Relaxed crystal structures

LiMg2Ir (Fm-3m), relaxed in r2SCAN:
{"group": "Fm-3m", "cell": {"a": 6.315}, "sites": [["Ir", "4a", 0, 0, 0], ["Li", "4b", 0.5, 0.5, 0.5], ["Mg", "8c", 0.25, 0.25, 0.25]]}

Mg3Ir (P63cm), relaxed in r2SCAN:
{"group": "P6_3cm", "cell": {"a": 7.856, "c": 8.204}, "sites": [["Mg", "2a", 0, 0, 0.3213], ["Mg", "4b", "1/3", "2/3", 0.2118], ["Mg", "6c", 0.2872, 0, 0.0846], ["Mg", "6c", 0.3715, 0, 0.4253], ["Ir", "6c", 0.3282, 0, 0.7544]]}

MgIrPt6 (Fm-3m), relaxed in r2SCAN:
{"group": "Fm-3m", "cell": {"a": 7.832}, "sites": [["Mg", "4a", 0, 0, 0], ["Ir", "4b", 0.5, 0.5, 0.5], ["Pt", "24d", 0, 0.25, 0.25]]}

MgRh6Ir (Fm-3m), relaxed in r2SCAN:
{"group": "Fm-3m", "cell": {"a": 7.633}, "sites": [["Mg", "4a", 0, 0, 0], ["Ir", "4b", 0.5, 0.5, 0.5], ["Rh", "24d", 0, 0.25, 0.25]]}

MgRh6Ir (Fm-3m), relaxed in PBEsol:
{"group": "Fm-3m", "cell": {"a": 7.598}, "sites": [["Mg", "4a", 0, 0, 0], ["Ir", "4b", 0.5, 0.5, 0.5], ["Rh", "24d", 0, 0.25, 0.25]]}

MgIr4 (I4/m), relaxed in PBEsol:
{"group": "I4/m", "cell": {"a": 6.09, "c": 3.843}, "sites": [["Mg", "2a", 0, 0, 0], ["Ir", "8h", 0.1927, 0.3984, 0]]}

MgIr8 (I4/mmm), relaxed in PBEsol:
{"group": "I4/mmm", "cell": {"a": 8.153, "c": 3.848}, "sites": [["Mg", "2a", 0, 0, 0], ["Ir", "8h", 0.3284, 0.3284, 0], ["Ir", "8i", 0.3326, 0, 0]]}

MgIr6 (R-3), relaxed in r2SCAN:
{"group": "R-3", "cell": {"a": 7.191, "c": 6.754}, "sites": [["Mg", "3a", 0, 0, 0], ["Ir", "18f", 0.4277, 0.1398, -0.0086]]}

MgRh4Ir4 (I4/mmm), relaxed in PBEsol:
{"group": "I4/mmm", "cell": {"a": 8.137, "c": 3.818}, "sites": [["Mg", "2a", 0, 0, 0], ["Rh", "8h", 0.3277, 0.3277, 0], ["Ir", "8i", 0.3371, 0, 0]]}

MgRh4Ir4 (I4/mmm), relaxed in r2SCAN:
{"group": "I4/mmm", "cell": {"a": 8.173, "c": 3.834}, "sites": [["Mg", "2a", 0, 0, 0], ["Rh", "8h", 0.3277, 0.3277, 0], ["Ir", "8i", 0.3372, 0, 0]]}

Mg2Ir3Si (P63/mmc), relaxed in r2SCAN:
{"group": "P6_3/mmc", "cell": {"a": 5.363, "c": 7.394}, "sites": [["Mg", "4f", "1/3", "2/3", 0.068], ["Si", "2a", 0, 0, 0], ["Ir", "6h", 0.8288, 0.6576, 0.25]]}

Mg2Ir3Si (Cmcm), no spin, relaxed in r2SCAN:
{"group": "Cmcm", "cell": {"a": 5.358, "b": 8.108, "c": 8.499}, "sites": [["Mg", "8f", 0, 0.3345, 0.0669], ["Ir", "4a", 0, 0, 0], ["Si", "4c", 0, 0.848, 0.25], ["Ir", "8g", 0.2351, 0.5975, 0.25]]}

MgRh4Ir4 (P-3m1), relaxed in r2SCAN:
{"group": "P-3m1", "cell": {"a": 5.419, "c": 19.903}, "sites": [["Rh", "1a", 0, 0, 0], ["Rh", "3e", 0.5, 0, 0], ["Mg", "2d", "1/3", "2/3", 0.1105], ["Rh", "6i", 0.8331, 0.1669, 0.1105], ["Ir", "2d", "2/3", "1/3", 0.2216], ["Rh", "6i", 0.1662, 0.8338, 0.2213], ["Mg", "2c", 0, 0, 0.3315], ["Ir", "6i", 0.5001, 0.4999, 0.332], ["Ir", "2d", "1/3", "2/3", 0.4403], ["Ir", "6i", 0.8317, 0.1683, 0.445]]}
